Relaxed structures from a DFT study of the reaction Si-C + H2 → Si-H + H-C of one molecule with one Si-C bond in amorphous SiOCN with 11% H (modelled as Si40O40N18C10H14)

They can include metastable forms, forms that only their symmetry keeps from distorting, and reference structures, such as a clean host or a free molecule. Many lattices were held, and may come from another functional. Learned potentials proposed many of the starting structures, and made any amorphous part.

A cell of the film with the gas or its products, at a minimum along the reaction's path (10 C, 16 H, 18 N, 40 O and 40 Si atoms), relaxed in r2SCAN+rVV10:
124
Lattice="11.8071 -0.0246 -0.1788 -0.0242 11.4162 0.0065 -0.1796 0.0069 11.4107" pbc="T T T"
O 10.585 7.375 -0.109
O 5.91 7.73 -0.066
Si 10.036 10.145 -0.097
C 0.726 0.785 0.045
C 2.272 3.417 -0.004
H 4.439 4.479 -0.025
Si 5.208 6.221 -0.035
Si 7.733 4.785 0.346
Si 9.018 7.57 0.296
C 3.309 6.659 0.386
Si 10.805 3.935 0.474
H 3.85 10.616 0.545
N 1.529 9.37 0.635
C 4.281 9.624 0.651
O 4.082 1.276 0.771
Si 1.3 2.316 1.081
N 6.149 5.123 1.075
Si 2.944 8.451 1.138
H 5.134 9.674 1.34
C 9.217 4.342 1.383
Si 2.637 5.16 1.351
N 10.837 10.037 1.423
Si 0.681 10.684 1.372
O -0.017 3.105 1.675
H 9.066 3.399 1.925
N 9.162 7.721 1.992
H 9.329 5.135 2.135
Si 3.893 1.668 2.326
O 2.335 2.215 2.373
Si 5.423 4.278 2.43
O 3.885 4.797 2.363
H 0.335 5.382 2.442
H 8.311 7.884 2.526
Si 10.455 8.749 2.508
O 5.157 2.653 2.562
C 1.379 5.545 2.704
O 2.689 8.134 2.716
O 1.279 11.114 2.836
O 0.007 7.939 2.894
Si 1.427 7.293 3.311
O 3.818 0.454 3.394
H 1.623 4.832 3.502
H 8.421 1.765 3.606
N 6.39 4.462 3.802
H 9.312 3.231 4.018
H 6.716 5.404 4.013
O 9.912 9.269 3.951
Si 2.357 0.069 4.07
C 8.63 2.472 4.424
H 1.712 2.333 4.586
O 10.377 0.28 4.899
O 1.544 7.576 4.914
O 2.557 10.097 4.899
Si 7.081 3.367 4.959
C 1.718 1.422 5.2
Si 10.443 10.11 5.215
H 0.655 1.184 5.336
Si 1.599 9.032 5.641
Si 9.561 1.477 5.673
O 6.044 2.307 5.651
H 8.837 7.596 5.708
O 0.134 9.697 5.732
O 7.569 4.416 6.066
H 0.753 6.388 6.212
N 8.081 7.115 6.187
O 9.484 9.768 6.476
O 10.686 2.27 6.558
O 9.986 5.105 6.62
O 8.498 0.736 6.668
Si 8.43 5.532 6.792
Si 2.35 1.966 6.89
N 6.809 9.787 6.942
N 0.771 5.738 6.99
O 3.92 1.637 7.051
Si 5.488 1.989 7.147
O 2.357 3.592 7.057
O 5.586 7.364 7.134
O 2.095 8.704 7.118
Si 7.04 8.08 7.162
Si 8.311 10.636 7.209
O 3.589 5.905 7.261
Si 2.223 5.109 7.601
Si 11.216 5.199 7.672
O 4.048 10.321 7.771
O 6.073 0.665 7.881
Si 11.517 2.163 7.958
N 1.226 1.356 8.117
O 5.94 3.251 8.058
Si 5.63 10.53 8.054
O 8.001 5.389 8.345
Si 4.609 6.705 8.26
Si 2.87 9.355 8.366
N -0.025 3.786 8.726
O 10.658 6.246 8.81
N 7.577 7.927 8.812
O 8.473 10.524 8.822
O 10.671 1.193 8.954
N 2.139 5.316 9.337
C 3.696 8.006 9.293
Si 7.321 6.376 9.442
N 1.72 10.198 9.367
Si 5.902 3.869 9.548
Si 1.602 0.484 9.62
C 5.539 5.708 9.571
Si 7.617 9.405 9.669
N 5.955 9.93 9.658
O 3.089 1.092 9.845
Si 1.015 4.255 10.122
Si 2.431 6.865 10.09
N 0.867 7.583 10.098
O 11.026 9.798 10.19
O 4.837 2.899 10.309
Si 11.309 6.569 10.261
Si 0.745 9.243 10.439
O 7.244 3.75 10.512
Si 4.866 8.912 10.546
Si 10.632 1.266 10.577
O 10.171 2.79 10.841
Si 3.515 2.228 10.904
H 3.797 4.777 10.875
N 8.013 6.275 11.005
O 9.466 0.29 11.117
N 8.469 9.163 11.12
N -0.141 5.082 11.183

A cell of the film with the gas or its products, at a minimum along the reaction's path (10 C, 16 H, 18 N, 40 O and 40 Si atoms), relaxed in r2SCAN+rVV10:
124
Lattice="11.8071 -0.0246 -0.1788 -0.0242 11.4162 0.0065 -0.1796 0.0069 11.4107" pbc="T T T"
O 5.723 7.454 -0.054
Si 10.001 10.149 -0.113
C 2.246 3.504 0.047
C 0.691 0.818 0.059
Si 8.99 7.56 0.262
Si 7.659 4.857 0.437
Si 10.769 3.964 0.451
Si 4.92 6.125 0.541
C 3.083 6.722 0.511
H 3.919 10.557 0.463
C 4.259 9.531 0.614
N 1.472 9.431 0.677
O 4.213 1.48 0.781
Si 1.266 2.347 1.083
Si 2.834 8.482 1.194
H 5.111 9.553 1.31
C 9.204 4.387 1.38
Si 2.509 5.137 1.364
N 6.225 5.203 1.396
N 10.778 10.046 1.424
Si 0.613 10.728 1.403
O 11.751 3.108 1.484
H 9.059 3.442 1.923
N 9.139 7.708 1.956
H 9.352 5.169 2.138
Si 3.878 1.693 2.346
O 3.903 4.871 2.269
O 2.309 2.213 2.365
H 8.286 7.829 2.497
Si 10.428 8.729 2.486
Si 5.402 4.286 2.627
H 0.319 5.255 2.687
O 5.082 2.682 2.787
C 1.372 5.498 2.832
O -0.033 7.883 2.817
O 2.626 8.185 2.788
O 1.199 11.137 2.88
O 3.772 0.408 3.326
Si 1.376 7.289 3.339
H 8.386 1.822 3.607
H 1.731 4.851 3.643
O 9.924 9.218 3.954
Si 2.334 0.061 4.075
H 9.244 3.297 4.066
N 6.224 4.485 4.083
H 6.584 5.416 4.292
C 8.586 2.505 4.446
H 1.821 2.359 4.634
O 10.3 0.28 4.835
O 1.425 7.612 4.938
O 2.543 10.096 4.917
Si 7.032 3.324 5.083
C 1.771 1.434 5.227
Si 10.414 10.122 5.192
H 0.693 1.255 5.342
H 8.855 7.463 5.638
Si 9.539 1.478 5.66
O 6.042 2.186 5.709
Si 1.551 9.064 5.663
O 0.118 9.792 5.737
N 8.094 7.002 6.133
O 7.575 4.304 6.231
H 0.814 6.357 6.178
O 10.705 2.221 6.541
O 10.057 5.055 6.521
O 9.474 9.775 6.464
O 8.486 0.741 6.671
Si 8.513 5.451 6.8
Si 2.392 1.921 6.944
N 0.813 5.632 6.888
N 6.835 9.742 6.891
O 5.554 7.483 6.96
O 2.448 3.54 7.136
O 3.549 5.922 7.118
Si 7.08 8.041 7.071
O 2.012 8.707 7.146
O 3.947 1.548 7.151
Si 5.53 1.834 7.21
Si 8.294 10.637 7.197
Si 2.249 5.08 7.578
Si 11.267 5.157 7.603
O 4.037 10.223 7.752
O 6.085 0.498 7.923
Si 11.525 2.128 7.951
Si 4.631 6.705 8.044
Si 5.622 10.371 8.035
N 1.232 1.314 8.137
O 6.144 2.997 8.138
O 8.306 5.334 8.399
Si 2.846 9.301 8.387
N -0.01 3.758 8.703
O 10.771 6.259 8.712
N 7.656 7.878 8.713
O 8.444 10.509 8.811
O 10.653 1.192 8.953
C 5.725 5.639 9.079
C 3.699 7.897 9.241
N 2.125 5.327 9.31
Si 7.435 6.321 9.347
N 1.765 10.197 9.427
Si 5.917 3.854 9.467
Si 7.627 9.335 9.615
N 5.938 9.734 9.634
Si 1.614 0.488 9.667
O 3.053 1.168 9.949
H 5.201 5.874 9.998
Si 1.005 4.273 10.101
Si 2.433 6.839 10.107
N 0.878 7.611 10.111
O 4.634 3.162 10.16
Si 11.318 6.583 10.204
O 11.015 9.815 10.191
Si 4.83 8.726 10.529
Si 0.736 9.262 10.47
Si 10.599 1.284 10.574
O 7.078 3.808 10.641
O 10.127 2.808 10.829
Si 3.491 2.38 10.928
N 7.926 6.295 10.991
O 9.438 0.297 11.104
H 4.353 5.033 11.078
N 8.444 9.15 11.09
N -0.164 5.099 11.152
O 10.358 7.369 11.214

A cell of the film after the reaction (10 C, 16 H, 18 N, 40 O and 40 Si atoms), relaxed in r2SCAN+rVV10:
124
Lattice="11.8071 -0.0246 -0.1788 -0.0242 11.4162 0.0065 -0.1796 0.0069 11.4107" pbc="T T T"
Si 10.01 10.134 -0.115
C 0.694 0.817 0.077
C 2.216 3.518 0.087
Si 8.977 7.547 0.242
Si 5.02 6.2 0.336
Si 10.735 3.956 0.446
Si 7.618 4.833 0.422
C 3.176 6.668 0.527
H 3.9 10.573 0.51
C 4.278 9.556 0.631
N 1.502 9.412 0.709
O 4.131 1.435 0.8
Si 1.24 2.357 1.115
Si 2.884 8.466 1.212
N 6.108 5.166 1.313
H 5.137 9.588 1.316
C 9.155 4.369 1.378
Si 2.545 5.131 1.424
N 10.786 10.034 1.42
Si 0.625 10.714 1.421
O 11.712 3.113 1.496
H 9.018 3.419 1.915
N 9.163 7.682 1.937
H 9.306 5.145 2.142
Si 3.853 1.694 2.371
O 2.28 2.215 2.399
O 3.808 4.785 2.445
H 0.251 5.416 2.502
H 8.314 7.775 2.491
Si 10.418 8.736 2.493
Si 5.351 4.283 2.625
O 5.097 2.66 2.756
C 1.299 5.541 2.776
O 2.653 8.17 2.799
O -0.019 7.952 2.9
O 1.191 11.131 2.903
O 3.754 0.423 3.37
Si 1.386 7.302 3.36
H 8.375 1.844 3.619
H 1.502 4.831 3.587
O 9.853 9.237 3.936
N 6.271 4.487 4.037
Si 2.311 0.071 4.106
H 9.256 3.304 4.079
H 6.606 5.429 4.242
C 8.593 2.516 4.463
H 1.83 2.382 4.636
O 10.309 0.277 4.833
O 1.491 7.591 4.962
O 2.53 10.112 4.956
Si 7.044 3.348 5.094
C 1.736 1.464 5.232
Si 10.398 10.112 5.176
H 0.652 1.317 5.325
H 8.789 7.454 5.603
Si 9.544 1.473 5.66
O 6.028 2.24 5.726
Si 1.55 9.052 5.68
O 0.096 9.736 5.686
N 8.069 6.98 6.146
H 0.896 6.293 6.157
O 7.579 4.305 6.28
O 10.703 2.215 6.547
O 10.096 5.055 6.476
O 9.487 9.77 6.465
O 8.491 0.736 6.665
Si 8.564 5.448 6.812
N 0.869 5.526 6.824
Si 2.383 1.898 6.949
N 6.855 9.735 6.872
O 5.503 7.574 7.011
O 3.924 1.438 7.073
Si 7.065 8.038 7.079
Si 5.485 1.809 7.196
O 2.555 3.501 7.235
O 3.549 5.953 7.163
O 1.972 8.718 7.183
Si 8.305 10.632 7.192
Si 2.287 5.05 7.604
Si 11.314 5.128 7.561
O 4.039 10.194 7.744
H 6.165 5.235 7.752
O 6.094 0.478 7.862
Si 11.523 2.107 7.955
Si 5.627 10.358 7.996
N 1.221 1.278 8.13
Si 4.616 6.748 8.102
O 5.981 2.93 8.223
O 8.471 5.352 8.43
Si 2.844 9.299 8.404
O 10.886 6.284 8.639
N 0.003 3.738 8.696
N 7.663 7.876 8.714
C 5.857 5.556 8.768
O 8.459 10.505 8.805
O 10.653 1.178 8.961
N 2.112 5.325 9.327
Si 7.484 6.299 9.317
C 3.698 7.909 9.29
Si 5.844 3.868 9.515
N 1.795 10.203 9.466
Si 7.633 9.339 9.609
N 5.95 9.769 9.607
Si 1.624 0.496 9.677
O 3.051 1.236 9.918
Si 0.989 4.268 10.115
Si 2.45 6.819 10.143
Si 11.328 6.575 10.171
N 0.905 7.601 10.167
O 11.04 9.803 10.205
O 4.598 3.271 10.337
H 4.649 5.434 10.549
Si 4.851 8.795 10.525
Si 0.763 9.256 10.502
Si 10.599 1.27 10.581
O 7.069 3.799 10.616
O 10.108 2.788 10.833
N 11.594 5.061 10.947
Si 3.446 2.396 10.975
N 7.89 6.277 10.988
O 9.44 0.279 11.105
O 10.327 7.354 11.144
N 8.443 9.146 11.087
O 5.647 7.579 11.325

A cell of the film with the gas or its products, at a minimum along the reaction's path (10 C, 16 H, 18 N, 40 O and 40 Si atoms), relaxed in r2SCAN+rVV10:
124
Lattice="11.6475 0.0188 0.1176 0.0186 11.5256 -0.0268 0.1177 -0.0266 11.4698" pbc="T T T"
O 0.089 4.181 0.317
H 6.176 3.157 0.364
Si 7.376 5.101 0.409
N 4.031 5.846 0.371
Si 5.184 7.144 0.597
C 9.252 5.165 0.729
O 11.542 6.979 0.721
Si 7.995 7.865 0.749
O 7.389 9.359 0.712
O 0.022 0.834 0.868
Si 10.284 3.622 0.93
Si 8.048 10.848 0.931
N 6.793 6.63 1.004
H 3.635 8.939 0.99
N 6.536 3.737 1.131
Si 11.171 10.849 1.255
C 4.36 8.435 1.637
Si 3.354 5.189 1.825
O 1.74 5.325 1.798
N 9.574 10.542 1.813
H 5.071 9.208 1.937
O 7.132 0.121 2.046
Si 0.659 6.551 2.024
O 3.952 3.706 2.127
N 8.999 7.718 2.115
O 0.626 10.307 2.17
Si 9.331 6.051 2.381
Si 5.531 3.404 2.518
H 11.28 2.272 2.734
C 10.535 3.077 2.753
N 1.631 7.826 2.795
H 2.531 1.588 2.915
Si 9.455 9.175 2.891
Si 3.39 7.734 3.036
O 5.593 1.873 3.066
H 9.606 2.622 3.132
O 3.801 6.147 3.053
H 2.136 1.069 3.279
O 8.235 5.228 3.266
C 10.915 6.053 3.259
Si 0.78 9.228 3.348
Si 6.334 0.449 3.425
O 5.299 10.724 3.647
O 5.871 4.414 3.753
N 10.818 8.842 3.884
O 8.204 9.379 3.915
Si 11.035 4.397 4.04
Si 6.983 5.447 4.269
O 6.635 7.049 4.277
H 1.743 4.031 4.362
N 3.835 8.397 4.547
O 1.525 10.014 4.544
Si 10.615 7.3 4.628
H 8.424 0.401 4.7
N 0.883 4.345 4.802
Si 7.656 8.197 4.909
Si 4.887 9.748 4.898
C 7.383 0.616 4.984
H 7.362 1.665 5.317
O 10.007 4.529 5.334
N 9.057 7.181 5.417
O 0.125 6.965 5.589
O 7.46 5.054 5.79
O 2.579 6.182 5.827
Si 1.052 5.655 5.911
C 6.512 9.293 5.916
Si 3.299 7.611 6.031
Si 2.183 10.234 5.989
N 3.867 10.64 5.978
Si 8.994 5.523 6.138
Si 7.015 11.095 6.474
O 1.33 11.431 6.74
O 4.682 7.273 6.775
N 2.284 8.727 6.903
O 5.72 0.272 7.317
Si 5.892 8.231 7.279
H 3.564 2.077 7.39
O 0.615 5.279 7.421
Si 4.491 10.784 7.589
O 8.134 11.124 7.644
N 9.484 5.31 7.77
H 2.195 3.099 7.874
C 2.771 2.203 8.141
O 6.81 7.118 8.093
Si 1.748 0.627 8.206
N 5.251 9.39 8.335
H 8.871 5.79 8.434
Si 11.015 5.044 8.541
Si 2.256 9.176 8.564
C 3.036 10.908 8.729
O 9.464 1.493 8.867
O 0.701 9.295 8.967
O 4.626 5.817 9.071
Si 8.811 11.516 9.06
O 9.935 10.349 9.171
N 11.507 3.548 9.312
Si 6.139 6.392 9.409
C 0.381 0.644 9.54
H 7.248 4.354 9.59
O 3.137 8.285 9.623
Si 10.709 2.072 9.738
O 11.002 6.091 9.8
Si 4.696 8.837 9.836
Si 11.417 10.435 9.776
Si 3.451 2.39 9.879
O 2.161 5.016 10.069
O 4.376 3.642 10.245
N 7.116 5.191 10.16
Si 3.786 5.158 10.296
O 4.403 1.153 10.357
Si 3.664 11.249 10.416
Si 1.069 3.861 10.459
N 5.705 7.67 10.477
H 6.863 11.3 10.578
C 7.883 0.126 10.741
H 7.796 1.204 10.929
N 2.019 2.482 10.881
O 4.695 10.107 10.868
O 9.181 7.578 10.983
Si 1.254 0.973 11.152
Si 10.376 6.453 11.248
O 10.059 2.421 11.255
O 11.395 10.014 11.336
O 2.435 11.396 11.462

A cell of the film after the reaction (10 C, 16 H, 18 N, 40 O and 40 Si atoms), relaxed in r2SCAN+rVV10:
124
Lattice="11.6475 0.0188 0.1176 0.0186 11.5256 -0.0268 0.1177 -0.0266 11.4698" pbc="T T T"
H 6.252 3.115 0.34
O 0.152 4.121 0.341
N 4.097 5.826 0.345
Si 7.439 5.071 0.384
O 11.622 7.005 0.619
Si 5.253 7.118 0.572
C 9.319 5.139 0.704
Si 8.06 7.831 0.743
O 7.446 9.323 0.709
O 0.075 0.817 0.836
Si 10.333 3.589 0.943
Si 8.092 10.818 0.915
N 6.857 6.596 0.984
H 3.808 9.01 1.004
N 6.591 3.708 1.105
Si 11.214 10.836 1.231
C 4.479 8.418 1.633
O 1.798 5.367 1.739
Si 3.405 5.184 1.799
N 9.621 10.521 1.791
Si 0.743 6.621 1.924
O 7.174 0.093 2.028
H 5.245 9.118 1.974
O 3.995 3.699 2.108
N 9.076 7.682 2.101
O 0.667 10.329 2.163
Si 9.416 6 2.363
Si 5.576 3.384 2.488
H 11.052 2.016 2.639
N 1.714 7.872 2.717
C 10.461 2.937 2.756
Si 9.515 9.152 2.873
O 5.637 1.852 3.041
H 9.448 2.556 3.001
O 3.848 6.14 3.029
Si 3.459 7.734 2.999
C 11.024 6.14 3.166
O 8.318 5.196 3.257
Si 0.837 9.237 3.323
Si 6.374 0.426 3.405
H 11.453 5.227 3.542
O 5.336 10.704 3.632
O 5.933 4.395 3.716
N 10.877 8.847 3.878
O 8.255 9.353 3.888
Si 7.048 5.425 4.233
O 6.693 7.025 4.233
H 1.754 3.876 4.383
N 3.876 8.371 4.527
O 1.584 10.003 4.524
Si 11.009 3.445 4.557
Si 10.674 7.286 4.594
H 8.466 0.38 4.684
N 0.896 4.194 4.828
Si 7.707 8.17 4.878
Si 4.928 9.719 4.879
C 7.423 0.587 4.967
H 10.914 2.136 5.248
H 7.396 1.633 5.309
O 10.037 4.502 5.345
N 9.114 7.156 5.388
O 0.162 6.89 5.552
O 7.503 5.044 5.766
O 2.591 6.129 5.757
Si 1.069 5.571 5.866
C 6.555 9.254 5.889
Si 3.322 7.558 5.991
Si 2.23 10.201 5.974
N 3.912 10.609 5.962
Si 9.033 5.511 6.129
Si 7.061 11.057 6.456
O 4.707 7.22 6.737
O 1.372 11.397 6.722
N 2.322 8.684 6.877
Si 5.92 8.181 7.241
O 5.768 0.232 7.306
H 3.605 2.048 7.361
O 0.644 5.216 7.386
Si 4.535 10.747 7.57
O 8.186 11.095 7.622
N 9.52 5.294 7.761
H 2.236 3.069 7.851
C 2.814 2.173 8.115
O 6.844 7.073 8.054
Si 1.792 0.596 8.185
N 5.286 9.341 8.3
H 8.92 5.784 8.429
Si 11.054 5.009 8.525
Si 2.3 9.136 8.541
C 3.079 10.872 8.705
O 9.507 1.465 8.863
O 0.746 9.262 8.948
O 4.672 5.786 9.05
Si 8.857 11.484 9.043
O 9.982 10.319 9.156
N 11.544 3.523 9.318
Si 6.188 6.357 9.383
C 0.428 0.615 9.52
H 7.313 4.329 9.562
O 3.181 8.248 9.602
Si 10.75 2.044 9.74
O 11.051 6.071 9.764
Si 4.743 8.798 9.808
Si 11.466 10.405 9.758
Si 3.5 2.362 9.851
O 2.205 4.989 10.067
N 7.174 5.163 10.134
O 4.422 3.614 10.222
O 4.451 1.122 10.322
Si 3.834 5.13 10.278
N 5.764 7.64 10.449
Si 3.713 11.217 10.386
Si 1.114 3.831 10.462
H 6.905 11.249 10.556
C 7.921 0.086 10.721
O 4.747 10.075 10.832
H 7.822 1.164 10.906
N 2.072 2.45 10.856
O 9.226 7.553 10.958
Si 1.309 0.942 11.124
Si 10.431 6.441 11.211
O 10.101 2.39 11.258
O 11.448 9.991 11.319
O 2.49 11.366 11.44

A cell of the film with the gas or its products, at a minimum along the reaction's path (10 C, 16 H, 18 N, 40 O and 40 Si atoms), relaxed in r2SCAN+rVV10:
124
Lattice="11.6475 0.0188 0.1176 0.0186 11.5256 -0.0268 0.1177 -0.0266 11.4698" pbc="T T T"
O 0.16 4.064 0.312
H 6.244 3.039 0.358
Si 7.446 4.983 0.406
N 4.102 5.728 0.366
Si 5.254 7.026 0.593
C 9.322 5.047 0.725
O 11.61 6.863 0.718
Si 8.064 7.748 0.745
O 7.46 9.242 0.709
O 0.099 0.718 0.865
Si 10.356 3.505 0.926
Si 8.119 10.731 0.926
N 6.863 6.512 1.001
H 3.691 8.806 0.975
N 6.604 3.619 1.126
Si 11.244 10.733 1.252
C 4.423 8.319 1.627
Si 3.424 5.07 1.821
O 1.81 5.209 1.793
N 9.646 10.426 1.808
H 5.128 9.101 1.919
Si 0.728 6.434 2.02
O 7.222 11.53 2.014
O 4.019 3.588 2.124
N 9.07 7.601 2.11
O 0.699 10.191 2.167
Si 9.402 5.933 2.377
Si 5.599 3.287 2.513
H 11.353 2.156 2.731
C 10.608 2.961 2.749
N 1.701 7.708 2.79
Si 9.526 9.058 2.886
O 3.872 6.03 3.047
Si 3.46 7.617 3.031
O 5.661 1.754 3.06
H 9.679 2.505 3.128
O 8.305 5.111 3.262
C 10.985 5.937 3.255
Si 0.85 9.111 3.344
Si 6.404 0.332 3.42
O 5.368 10.607 3.641
H 2.523 1.454 3.678
O 5.941 4.296 3.748
N 10.888 8.726 3.878
O 8.274 9.262 3.91
Si 11.106 4.281 4.037
H 2.019 1.335 4.216
Si 7.053 5.33 4.264
O 6.705 6.932 4.272
H 1.812 3.914 4.362
N 3.907 8.279 4.542
O 1.593 9.891 4.543
Si 10.685 7.184 4.624
H 8.494 0.285 4.695
N 0.952 4.229 4.802
Si 7.726 8.079 4.903
Si 4.957 9.631 4.893
C 7.453 0.499 4.978
H 7.431 1.548 5.312
O 10.076 4.412 5.33
N 9.127 7.064 5.413
O 0.196 6.851 5.585
O 7.53 4.938 5.786
O 2.65 6.065 5.823
Si 1.122 5.541 5.908
C 6.584 9.176 5.911
Si 3.371 7.493 6.027
Si 2.254 10.114 5.985
N 3.938 10.521 5.974
Si 9.064 5.406 6.134
Si 7.087 10.978 6.469
O 1.402 11.314 6.735
O 4.755 7.155 6.769
N 2.357 8.609 6.901
O 5.791 0.154 7.313
Si 5.964 8.114 7.274
H 3.636 1.959 7.383
O 0.684 5.166 7.418
Si 4.563 10.666 7.585
O 8.207 11.007 7.639
N 9.553 5.193 7.766
H 2.267 2.983 7.866
C 2.842 2.087 8.133
O 6.882 7.001 8.089
Si 1.82 0.51 8.202
N 5.323 9.272 8.331
H 8.939 5.671 8.43
Si 11.084 4.927 8.537
Si 2.329 9.059 8.561
C 3.109 10.791 8.725
O 9.536 1.375 8.863
O 0.774 9.177 8.964
O 4.697 5.702 9.066
Si 8.883 11.398 9.055
O 10.007 10.232 9.166
N 11.577 3.431 9.307
Si 6.21 6.275 9.405
C 0.454 0.527 9.536
H 7.317 4.237 9.586
O 3.21 8.169 9.621
Si 10.781 1.955 9.734
O 11.071 5.974 9.796
Si 4.77 8.721 9.833
Si 11.49 10.318 9.772
Si 3.523 2.274 9.871
O 2.232 4.901 10.062
O 4.447 3.527 10.238
N 7.187 5.074 10.156
O 4.475 1.038 10.35
Si 3.856 5.042 10.29
Si 3.738 11.134 10.411
Si 1.139 3.745 10.453
N 5.778 7.553 10.474
H 6.935 11.181 10.573
C 7.954 0.008 10.736
H 7.867 1.086 10.923
N 2.09 2.365 10.873
O 4.769 9.992 10.863
O 9.249 7.46 10.979
Si 1.327 0.856 11.146
Si 10.445 6.336 11.244
O 10.131 2.302 11.252
O 11.468 9.898 11.332
O 2.51 11.282 11.46

A cell of the film after the reaction (10 C, 16 H, 18 N, 40 O and 40 Si atoms), relaxed in r2SCAN+rVV10:
124
Lattice="11.6475 0.0188 0.1176 0.0186 11.5256 -0.0268 0.1177 -0.0266 11.4698" pbc="T T T"
O 2.302 11.33 0.088
H 6.19 3.116 0.329
Si 7.512 4.98 0.267
O 7.674 9.33 0.306
O 0.174 4.089 0.385
N 4.129 5.932 0.39
Si 8.195 7.819 0.53
Si 5.442 7.109 0.57
C 9.349 5.077 0.693
O 11.614 6.911 0.746
N 7.039 6.529 0.778
Si 8.061 10.827 0.848
O 0.033 0.788 0.955
Si 10.349 3.544 0.954
N 6.585 3.706 1.072
Si 11.113 10.825 1.324
H 5.072 9.397 1.646
Si 3.4 5.312 1.837
O 1.781 5.371 1.85
C 5.532 8.446 1.859
N 9.508 10.567 1.885
O 7.008 11.417 1.946
N 9.055 7.717 1.997
H 6.59 8.625 2.003
H 3.311 8.843 2.015
O 3.998 3.828 2.144
Si 0.605 6.502 2.106
O 0.535 10.225 2.243
Si 9.29 6.026 2.327
Si 5.565 3.401 2.466
H 11.213 2.181 2.827
C 10.506 3.017 2.78
H 5.273 8.062 2.839
O 5.607 1.839 2.94
Si 9.371 9.142 2.895
O 3.805 6.401 2.961
N 1.398 7.75 3.037
H 9.538 2.618 3.125
Si 3.118 7.888 3.102
O 8.183 5.245 3.232
C 10.828 6.007 3.273
Si 6.273 0.388 3.358
Si 0.613 9.213 3.485
O 5.164 10.766 3.689
O 5.892 4.332 3.764
O 8.063 9.236 3.859
Si 10.988 4.353 4.043
N 10.658 8.832 3.994
H 1.714 4.027 4.27
Si 6.986 5.365 4.315
O 6.556 6.941 4.397
H 8.383 0.323 4.643
N 3.727 8.448 4.599
O 1.386 10.024 4.649
N 0.866 4.319 4.747
Si 10.528 7.245 4.667
C 7.343 0.56 4.918
Si 4.804 9.775 4.938
Si 7.578 8.119 4.951
H 7.348 1.618 5.224
O 9.993 4.46 5.358
N 8.984 7.106 5.466
O 7.479 4.921 5.817
O 2.536 6.189 5.777
O 11.673 6.895 5.754
Si 1.032 5.606 5.877
C 6.456 9.277 5.923
Si 3.232 7.616 6.06
Si 2.118 10.223 6.068
N 3.804 10.637 6.057
Si 8.993 5.444 6.192
Si 6.99 11.079 6.459
O 4.608 7.277 6.815
O 1.304 11.424 6.851
N 2.212 8.704 6.955
O 5.705 0.237 7.334
Si 5.851 8.211 7.289
O 0.682 5.146 7.385
H 3.646 1.98 7.512
O 8.144 11.16 7.602
Si 4.476 10.753 7.651
N 9.555 5.232 7.809
H 2.318 3.05 7.984
O 6.794 7.056 8.016
Si 1.776 0.587 8.313
C 2.857 2.135 8.262
N 5.256 9.364 8.381
Si 11.111 4.938 8.54
H 8.951 5.671 8.51
Si 2.235 9.115 8.625
O 9.537 1.487 8.84
C 3.039 10.839 8.821
Si 8.814 0.007 9.051
O 4.681 5.678 9.075
O 0.697 9.234 9.089
O 9.937 10.346 9.151
Si 6.188 6.301 9.348
N 11.601 3.464 9.351
H 7.264 4.239 9.431
C 0.404 0.585 9.625
O 3.145 8.164 9.601
Si 10.769 2.013 9.764
O 11.211 5.974 9.798
Si 11.393 10.396 9.832
Si 4.688 8.739 9.851
Si 3.524 2.301 10.013
N 7.207 5.071 10.023
O 2.249 4.937 10.157
O 4.435 3.566 10.414
Si 3.872 5.103 10.361
N 5.77 7.595 10.408
O 4.434 1.028 10.493
Si 1.145 3.784 10.516
Si 3.655 11.134 10.524
H 6.876 11.422 10.558
C 7.909 0.213 10.711
O 9.397 7.46 10.825
H 7.864 1.292 10.896
N 2.068 2.393 10.967
O 4.616 9.926 10.978
Si 1.268 0.905 11.239
Si 10.532 6.335 11.218
O 10.109 2.358 11.273
O 11.278 10.001 11.395
